Relaxed structures: P4/nmm LaCuOSe(101) on P63mc AlN(10-10)

2 cells of LaCuOSe(101) on 5 of AlN(10-10), with [010] along [2-423]; the film is strained by +1.0% and −2.0% in the plane and +0.4% along its normal. The learned potential PET-MAD placed the film on the substrate, for up to three pairs of terminations. DFT then relaxed up to 6 Å on each side of the interface, with the rest of the substrate held and the rest of the film rigid, and the same atoms of each slab alone.

The interface (70 Al, 20 Cu, 20 La, 70 N, 20 O and 20 Se atoms), relaxed in r2SCAN+rVV10:
220
Lattice="-6.2031 4.9718 0 -3.1016 -9.9436 0 0 0 50.4" pbc="T T F"
N -6.205 -6.856 6.896
N -3.103 -6.856 6.896
N -6.205 -1.884 6.896
N -3.103 -1.884 6.896
N -6.205 3.088 6.896
Al -6.206 -5.106 7.092
Al -3.104 -5.106 7.092
Al -6.206 -0.134 7.092
Al -3.104 -0.134 7.092
Al -6.206 4.838 7.092
Al -4.653 -7.439 7.662
N -7.757 -4.367 7.726
N -4.655 -4.367 7.726
N -1.553 -4.367 7.726
Al -7.755 -2.468 7.662
Al -4.653 -2.468 7.662
Al -1.552 -2.468 7.662
N -4.655 0.605 7.726
N -1.553 0.605 7.726
Al -4.653 2.504 7.662
N -4.654 -6.879 9.536
N -7.755 -1.907 9.536
N -4.654 -1.907 9.536
N -1.552 -1.907 9.536
N -4.654 3.065 9.536
Al -7.755 -4.994 9.572
Al -4.654 -4.994 9.572
Al -7.755 -0.022 9.572
Al -4.654 -0.022 9.572
Al -1.552 -0.023 9.572
N -3.103 -9.357 10.422
Al -6.204 -7.454 10.418
Al -3.103 -7.454 10.418
N -6.205 -4.386 10.422
N -3.103 -4.386 10.422
Al -6.204 -2.482 10.418
Al -3.103 -2.482 10.418
N -6.205 0.586 10.422
N -3.103 0.586 10.422
Al -6.204 2.49 10.418
N -6.203 -6.878 12.216
N -3.102 -6.878 12.216
Al -6.203 -4.98 12.216
Al -3.102 -4.98 12.216
N -6.203 -1.906 12.216
N -3.102 -1.906 12.216
Al -6.203 -0.008 12.216
Al -3.102 -0.008 12.216
N -6.203 3.066 12.216
Al -6.203 4.963 12.216
Al -4.652 -7.466 13.112
N -7.754 -4.392 13.112
N -4.652 -4.392 13.112
N -1.551 -4.392 13.112
Al -7.754 -2.494 13.112
Al -4.652 -2.494 13.112
Al -1.551 -2.494 13.112
N -4.652 0.58 13.112
N -1.551 0.58 13.112
Al -4.652 2.478 13.112
N -4.652 -6.878 14.903
Al -7.754 -4.98 14.903
Al -4.652 -4.98 14.903
N -7.754 -1.906 14.903
N -4.652 -1.906 14.903
N -1.551 -1.906 14.903
Al -7.754 -0.008 14.903
Al -4.652 -0.008 14.903
Al -1.551 -0.008 14.903
N -4.652 3.066 14.903
N -3.102 -9.364 15.798
Al -3.102 -7.466 15.798
N -6.203 -4.392 15.798
N -3.102 -4.392 15.798
Al -6.203 -2.494 15.798
Al -3.102 -2.494 15.798
N -6.203 0.58 15.798
N -3.102 0.58 15.798
Al -6.203 2.478 15.798
Al -3.102 2.478 15.798
N -6.203 -6.878 17.589
N -3.102 -6.878 17.589
Al -6.203 -4.98 17.589
Al -3.102 -4.98 17.589
N -6.203 -1.906 17.589
N -3.102 -1.906 17.589
Al -6.203 -0.008 17.589
Al -3.102 -0.008 17.589
N -6.203 3.066 17.589
Al -6.203 4.963 17.589
Al -4.652 -7.466 18.484
N -7.754 -4.392 18.484
N -4.652 -4.392 18.484
N -1.551 -4.392 18.484
Al -7.754 -2.494 18.484
Al -4.652 -2.494 18.484
Al -1.551 -2.494 18.484
N -4.652 0.58 18.484
N -1.551 0.58 18.484
Al -4.652 2.478 18.484
N -4.662 -6.871 20.276
Al -7.747 -4.979 20.266
Al -4.654 -4.971 20.282
Al -1.556 -4.971 20.287
N -7.751 -1.901 20.276
N -4.644 -1.897 20.273
N -1.56 -1.91 20.298
Al -4.642 0.004 20.29
Al -1.558 -0.007 20.283
N -4.646 3.063 20.286
N -3.091 -9.361 21.133
Al -3.111 -7.466 21.137
Al -6.183 -2.49 21.145
Al -6.201 2.458 21.142
N -6.211 -4.383 21.158
N -3.11 -4.387 21.177
Al -3.126 -2.497 21.192
N -6.206 0.577 21.166
N -3.091 0.571 21.188
Al -3.092 2.46 21.177
N -3.117 -6.858 22.938
Al -9.296 -4.953 22.933
N -6.205 -6.843 22.999
Al -3.162 -4.965 23.004
Al -6.217 -4.938 22.977
N -6.17 -1.887 22.953
N -3.144 -1.909 23.038
Al -6.147 -0.002 23.003
N -6.189 3.091 22.982
Al -3.084 -0.003 23.066
Al -7.74 -2.546 23.571
Al -1.559 -2.549 23.669
Al -4.641 2.352 23.661
Al -4.655 -7.543 23.838
N -4.692 -4.391 23.841
N -1.541 -4.358 23.751
N -7.778 -4.325 23.844
N -1.494 0.546 23.812
N -4.638 0.604 23.8
Al -4.696 -2.554 23.95
O -4.498 -7.205 25.549
Cu -1.673 -4.492 25.596
La -3.215 -9.181 26.084
La -5.51 -5.275 26.213
Se -5.382 -2.164 26.37
O -7.733 -5.513 26.675
Cu -3.216 -2.872 27.053
Se -2.562 -5.159 27.528
Se -1.777 -1.143 27.844
Se -4.811 1.299 27.847
Cu -7.15 1.506 28.271
O -2.877 -8.55 28.393
Cu -4.231 -0.95 28.43
O -5.68 -6.006 28.503
La -8.033 -5.759 28.978
La -5.061 -8.159 29.167
La -7.71 -2.062 29.789
La -4.516 -4.484 29.889
Cu -5.373 0.863 30.168
O -6.821 -4.134 30.283
Cu -2.154 -1.663 30.256
O -3.719 -6.656 30.386
Se -4.58 -1.434 30.881
Se -1.475 -3.911 30.995
Se -0.76 0.009 31.569
Se -3.862 2.495 31.569
O -4.729 -4.737 32.188
O -7.83 -2.251 32.188
Cu -3.168 0.199 32.192
Cu -6.269 2.685 32.192
La -3.888 -6.872 32.717
La -6.99 -4.386 32.717
La -3.487 -3.207 33.509
La -6.588 -0.721 33.509
O -2.645 -5.341 34.041
O -5.747 -2.855 34.041
Cu -1.103 -0.335 34.027
Cu -4.204 2.151 34.027
Se -3.509 -0.145 34.654
Se -6.611 2.341 34.654
Se -2.77 -8.623 35.255
Se -5.872 -6.137 35.255
O -3.637 -3.424 35.873
O -6.739 -0.938 35.873
Cu -2.076 1.511 35.877
Cu -5.178 3.997 35.877
La -2.797 -5.56 36.403
La -5.898 -3.074 36.403
La -2.395 -1.895 37.195
La -5.497 0.591 37.195
Cu -3.113 -8.967 37.712
Cu -6.214 -6.481 37.712
O -1.554 -4.029 37.727
O -4.655 -1.543 37.727
Se -2.418 1.167 38.34
Se -5.519 3.653 38.34
Se -4.781 -4.835 38.922
Se -7.883 -2.349 38.922
Cu -4.114 -7.157 39.628
Cu -7.216 -4.671 39.628
O -2.553 -2.116 39.567
O -5.655 0.37 39.567
La -1.728 -4.265 40.031
La -4.83 -1.779 40.031
La -1.285 -0.568 40.924
La -4.387 1.918 40.924
Cu -5.267 -5.375 41.279
Cu -8.368 -2.889 41.279
O -3.594 -0.255 41.401
O -6.696 2.231 41.401
Se -4.514 -7.588 42.064
Se -7.616 -5.102 42.064
Cu -3.036 -5.824 42.614
Cu -6.138 -3.338 42.614
Se -3.785 -3.587 42.815
Se -6.886 -1.101 42.815
O -1.632 -0.986 43.326
O -4.733 1.5 43.326
La -3.811 -0.528 43.58
La -6.913 1.958 43.58

The strained slab of P4/nmm LaCuOSe(101) alone (20 Cu, 20 La, 20 O and 20 Se atoms), relaxed in r2SCAN+rVV10:
80
Lattice="-6.2031 4.9718 0 -3.1016 -9.9436 0 0 0 30.72" pbc="T T F"
La -5.524 -5.725 6.705
La -8.625 -3.239 6.705
O -4.605 -7.756 6.936
O -7.706 -5.27 6.936
Se -2.462 -5.156 7.532
Se -5.563 -2.67 7.532
Cu -3.215 -2.923 7.717
Cu -6.317 -0.438 7.717
Se -1.734 -1.177 8.256
Se -4.836 1.309 8.256
O -2.656 -8.502 8.888
O -5.758 -6.016 8.888
Cu -4.086 -0.897 9.048
Cu -7.188 1.589 9.048
La -4.959 -8.186 9.369
La -8.061 -5.7 9.369
La -4.513 -4.486 10.271
La -7.614 -2 10.271
O -3.698 -6.643 10.74
O -6.8 -4.157 10.74
Cu -2.141 -1.603 10.68
Cu -5.242 0.883 10.68
Se -1.469 -3.928 11.408
Se -4.571 -1.442 11.408
Se -0.729 0.018 11.974
Se -3.831 2.504 11.974
O -4.698 -4.727 12.592
O -7.799 -2.241 12.592
Cu -3.137 0.208 12.596
Cu -6.238 2.694 12.596
La -3.857 -6.863 13.121
La -6.959 -4.377 13.121
La -3.456 -3.198 13.914
La -6.557 -0.712 13.914
O -2.614 -5.332 14.445
O -5.716 -2.846 14.445
Cu -1.072 -0.326 14.431
Cu -4.173 2.16 14.431
Se -3.478 -0.136 15.059
Se -6.58 2.35 15.059
Se -2.739 -8.613 15.66
Se -5.841 -6.128 15.66
O -3.606 -3.415 16.278
O -6.708 -0.929 16.278
Cu -2.045 1.521 16.282
Cu -5.147 4.007 16.282
La -2.766 -5.551 16.807
La -5.867 -3.065 16.807
La -2.364 -1.885 17.6
La -5.466 0.601 17.6
Cu -3.082 -8.957 18.117
Cu -6.183 -6.471 18.117
O -1.523 -4.02 18.131
O -4.624 -1.534 18.131
Se -2.387 1.176 18.745
Se -5.488 3.662 18.745
Se -4.75 -4.825 19.327
Se -7.852 -2.339 19.327
Cu -4.083 -7.148 20.033
Cu -7.185 -4.662 20.033
O -2.522 -2.107 19.971
O -5.624 0.379 19.971
La -1.697 -4.256 20.435
La -4.799 -1.77 20.435
La -1.254 -0.559 21.328
La -4.356 1.927 21.328
Cu -5.236 -5.366 21.684
Cu -8.338 -2.88 21.684
O -3.563 -0.246 21.805
O -6.665 2.24 21.805
Se -4.483 -7.579 22.468
Se -7.585 -5.093 22.468
Cu -3.005 -5.814 23.019
Cu -6.107 -3.328 23.019
Se -3.754 -3.578 23.22
Se -6.855 -1.092 23.22
O -1.601 -0.976 23.731
O -4.702 1.51 23.731
La -3.78 -0.519 23.984
La -6.882 1.967 23.984

The interface (70 Al, 20 Cu, 20 La, 70 N, 20 O and 20 Se atoms), relaxed in r2SCAN+rVV10:
220
Lattice="-6.2031 4.9718 0 -3.1016 -9.9436 0 0 0 50.4" pbc="T T F"
N -6.205 -6.856 6.916
N -3.103 -6.856 6.916
N -6.205 -1.884 6.916
N -3.103 -1.884 6.916
N -6.205 3.088 6.916
Al -6.206 -5.106 7.113
Al -3.104 -5.106 7.113
Al -6.206 -0.134 7.113
Al -3.104 -0.134 7.113
Al -6.206 4.838 7.113
Al -4.653 -7.439 7.683
N -7.757 -4.367 7.746
N -4.655 -4.367 7.746
N -1.553 -4.367 7.746
Al -7.755 -2.468 7.683
Al -4.653 -2.468 7.683
Al -1.552 -2.468 7.683
N -4.655 0.605 7.746
N -1.553 0.605 7.746
Al -4.653 2.504 7.683
N -4.654 -6.879 9.556
Al -7.755 -4.994 9.592
Al -4.654 -4.994 9.592
N -7.755 -1.907 9.556
N -4.654 -1.907 9.556
N -1.552 -1.907 9.556
Al -7.755 -0.022 9.592
Al -4.654 -0.022 9.592
Al -1.552 -0.023 9.592
N -4.654 3.065 9.556
N -3.103 -9.357 10.442
Al -6.204 -7.454 10.438
Al -3.103 -7.454 10.438
N -6.205 -4.386 10.442
N -3.103 -4.386 10.442
Al -6.204 -2.482 10.438
Al -3.103 -2.482 10.438
N -6.205 0.586 10.442
N -3.103 0.586 10.442
Al -6.204 2.49 10.438
N -6.203 -6.878 12.237
N -3.102 -6.878 12.237
Al -6.203 -4.98 12.237
Al -3.102 -4.98 12.237
N -6.203 -1.906 12.237
N -3.102 -1.906 12.237
Al -6.203 -0.008 12.237
Al -3.102 -0.008 12.237
N -6.203 3.066 12.237
Al -6.203 4.963 12.237
Al -4.652 -7.466 13.132
N -7.754 -4.392 13.132
N -4.652 -4.392 13.132
N -1.551 -4.392 13.132
Al -7.754 -2.494 13.132
Al -4.652 -2.494 13.132
Al -1.551 -2.494 13.132
N -4.652 0.58 13.132
N -1.551 0.58 13.132
Al -4.652 2.478 13.132
N -4.652 -6.878 14.923
Al -7.754 -4.98 14.923
Al -4.652 -4.98 14.923
N -7.754 -1.906 14.923
N -4.652 -1.906 14.923
N -1.551 -1.906 14.923
Al -7.754 -0.008 14.923
Al -4.652 -0.008 14.923
Al -1.551 -0.008 14.923
N -4.652 3.066 14.923
N -3.102 -9.364 15.818
Al -3.102 -7.466 15.818
N -6.203 -4.392 15.818
N -3.102 -4.392 15.818
Al -6.203 -2.494 15.818
Al -3.102 -2.494 15.818
N -6.203 0.58 15.818
N -3.102 0.58 15.818
Al -6.203 2.478 15.818
Al -3.102 2.478 15.818
N -6.203 -6.878 17.609
N -3.102 -6.878 17.609
Al -6.203 -4.98 17.609
Al -3.102 -4.98 17.609
N -6.203 -1.906 17.609
N -3.102 -1.906 17.609
Al -6.203 -0.008 17.609
Al -3.102 -0.008 17.609
N -6.203 3.066 17.609
Al -6.203 4.963 17.609
Al -4.652 -7.466 18.504
N -7.754 -4.392 18.504
N -4.652 -4.392 18.504
N -1.551 -4.392 18.504
Al -7.754 -2.494 18.504
Al -4.652 -2.494 18.504
Al -1.551 -2.494 18.504
N -4.652 0.58 18.504
N -1.551 0.58 18.504
Al -4.652 2.478 18.504
N -4.671 -6.87 20.291
Al -7.734 -4.972 20.297
Al -4.665 -4.971 20.294
N -7.741 -1.906 20.31
N -4.656 -1.895 20.297
N -1.554 -1.907 20.304
Al -7.742 -0.001 20.3
Al -4.66 0.004 20.319
Al -1.563 -0.007 20.301
N -4.639 3.068 20.297
N -3.097 -9.351 21.143
Al -3.12 -7.466 21.129
N -3.105 -4.374 21.145
N -6.192 -4.39 21.218
Al -6.174 -2.489 21.208
Al -3.121 -2.483 21.185
N -6.213 0.564 21.227
N -3.105 0.579 21.208
Al -6.187 2.447 21.152
Al -3.104 2.47 21.214
N -3.135 -6.834 22.935
Al -9.251 -4.993 22.923
Al -3.121 -4.922 22.928
N -6.159 3.066 22.928
N -6.177 -6.889 23.049
N -3.16 -1.892 23.011
Al -6.172 -4.979 23.076
N -6.184 -1.861 23.061
Al -6.214 0.048 23.134
Al -3.163 -0.005 23.052
Al -7.782 -2.574 23.533
Al -1.544 -2.497 23.632
Al -4.624 -7.596 23.805
N -7.753 -4.318 23.791
N -1.523 0.492 23.773
N -4.612 -4.403 23.88
N -1.637 -4.284 23.875
N -4.657 0.602 23.918
Al -4.649 2.409 23.861
Al -4.659 -2.532 23.989
Cu -0.641 -0.128 25.407
O -4.587 -2.426 25.811
La -3.371 -4.701 26.045
Se -5.099 3.401 26.084
Se -3.918 -7.625 26.203
O -7.504 -0.635 26.386
Cu -6.049 -7.149 26.933
La -6.83 -2.596 26.924
La -3.315 -1.262 27.609
La -6.397 1.04 27.624
O -2.466 -3.366 27.818
O -5.555 -1.126 28.182
Cu -7.403 -5.924 28.549
Cu -4.139 -8.444 28.608
Se -0.421 -0.782 29.021
Se -3.473 1.643 29.008
Se -5.736 -4.362 29.327
Se -2.608 -6.758 29.484
O -3.536 -1.663 29.961
O -6.674 0.833 29.965
Cu -8.132 -4.067 30.148
Cu -5.035 -6.573 30.159
La -2.701 -3.749 30.473
La -5.813 -1.308 30.57
La -2.338 -0.134 31.389
La -5.44 2.352 31.389
Cu -3.056 -7.206 31.906
Cu -6.157 -4.72 31.906
O -1.497 -2.268 31.92
O -4.598 0.217 31.92
Se -5.462 -7.016 32.533
Se -8.564 -4.53 32.533
Se -4.723 -3.064 33.135
Se -7.825 -0.578 33.135
Cu -4.029 -5.36 33.757
Cu -7.131 -2.874 33.757
O -2.489 -0.352 33.753
O -5.59 2.134 33.753
La -1.648 -2.487 34.282
La -4.75 -0.001 34.282
La -4.348 -8.766 35.075
La -7.45 -6.28 35.075
Cu -1.964 -5.894 35.592
Cu -5.066 -3.408 35.592
O -0.405 -0.956 35.606
O -3.507 1.53 35.606
Se -4.371 -5.704 36.219
Se -7.472 -3.218 36.219
Se -3.631 -1.752 36.821
Se -6.733 0.734 36.821
Cu -2.937 -4.047 37.443
Cu -6.039 -1.561 37.443
O -1.397 0.961 37.439
O -4.499 3.447 37.439
La -0.557 -1.175 37.968
La -3.658 1.311 37.968
La -3.253 -7.46 38.743
La -6.355 -4.974 38.743
O -5.506 -7.089 39.305
O -8.608 -4.603 39.305
Cu -3.992 -2.099 39.282
Cu -7.093 0.387 39.282
Se -3.326 -4.436 39.89
Se -6.427 -1.95 39.89
Se -2.517 -0.411 40.429
Se -5.619 2.075 40.429
Cu -1.926 -2.798 41.045
Cu -5.028 -0.313 41.045
O -3.447 -7.711 41.147
O -6.549 -5.225 41.147
La -5.672 -7.311 41.627
La -8.773 -4.825 41.627
La -2.215 -6.191 42.498
La -5.317 -3.705 42.498
Cu -3.218 -1.209 42.588
Cu -6.32 1.277 42.588
O -4.46 -5.811 42.942
O -7.562 -3.325 42.942
Se -2.168 -3.077 43.55
Se -5.269 -0.591 43.55

The strained slab of P4/nmm LaCuOSe(101) alone (20 Cu, 20 La, 20 O and 20 Se atoms), relaxed in r2SCAN+rVV10:
80
Lattice="-6.2031 4.9718 0 -3.1016 -9.9436 0 0 0 32" pbc="T T F"
Se -3.809 -8.149 7.144
Se -6.911 -5.663 7.144
O -4.611 -2.91 7.696
O -7.713 -0.424 7.696
Cu -5.838 -7.504 8.132
Cu -8.94 -5.018 8.131
La -3.763 -5.029 8.12
La -6.865 -2.543 8.119
La -3.419 -1.436 9.053
La -6.52 1.05 9.053
O -2.55 -3.525 9.517
O -5.651 -1.039 9.517
Cu -4.037 -8.408 9.631
Cu -7.139 -5.923 9.633
Se -0.387 -0.884 10.247
Se -3.489 1.602 10.247
Se -2.665 -6.784 10.799
Se -5.767 -4.298 10.799
Cu -5.104 -6.648 11.376
Cu -8.206 -4.163 11.377
O -3.593 -1.661 11.373
O -6.694 0.825 11.373
La -2.751 -3.782 11.929
La -5.852 -1.296 11.929
La -2.334 -0.11 12.713
La -5.436 2.376 12.713
Cu -3.052 -7.182 13.23
Cu -6.153 -4.696 13.23
O -1.493 -2.244 13.245
O -4.594 0.242 13.245
Se -5.458 -6.992 13.858
Se -8.56 -4.506 13.858
Se -4.719 -3.04 14.459
Se -7.821 -0.554 14.459
Cu -4.025 -5.335 15.081
Cu -7.127 -2.849 15.081
O -2.485 -0.327 15.077
O -5.586 2.159 15.077
La -1.644 -2.463 15.606
La -4.746 0.023 15.606
La -4.344 -8.741 16.399
La -7.446 -6.255 16.399
Cu -1.96 -5.87 16.916
Cu -5.062 -3.384 16.916
O -0.401 -0.932 16.931
O -3.503 1.554 16.931
Se -4.367 -5.68 17.544
Se -7.468 -3.194 17.544
Se -3.627 -1.728 18.145
Se -6.729 0.758 18.145
Cu -2.933 -4.023 18.767
Cu -6.035 -1.537 18.767
O -1.393 0.985 18.763
O -4.495 3.471 18.763
La -0.553 -1.151 19.292
La -3.654 1.335 19.292
La -3.249 -7.436 20.067
La -6.351 -4.95 20.067
O -5.502 -7.065 20.63
O -8.604 -4.579 20.63
Cu -3.988 -2.075 20.607
Cu -7.089 0.411 20.607
Se -3.322 -4.412 21.214
Se -6.423 -1.926 21.214
Se -2.513 -0.387 21.753
Se -5.615 2.099 21.753
Cu -1.922 -2.774 22.369
Cu -5.024 -0.288 22.369
O -3.443 -7.687 22.471
O -6.545 -5.201 22.471
La -5.668 -7.286 22.951
La -8.769 -4.8 22.951
La -2.211 -6.167 23.823
La -5.313 -3.681 23.823
Cu -3.214 -1.184 23.912
Cu -6.316 1.302 23.912
O -4.456 -5.787 24.267
O -7.558 -3.301 24.267
Se -2.164 -3.052 24.874
Se -5.265 -0.566 24.874
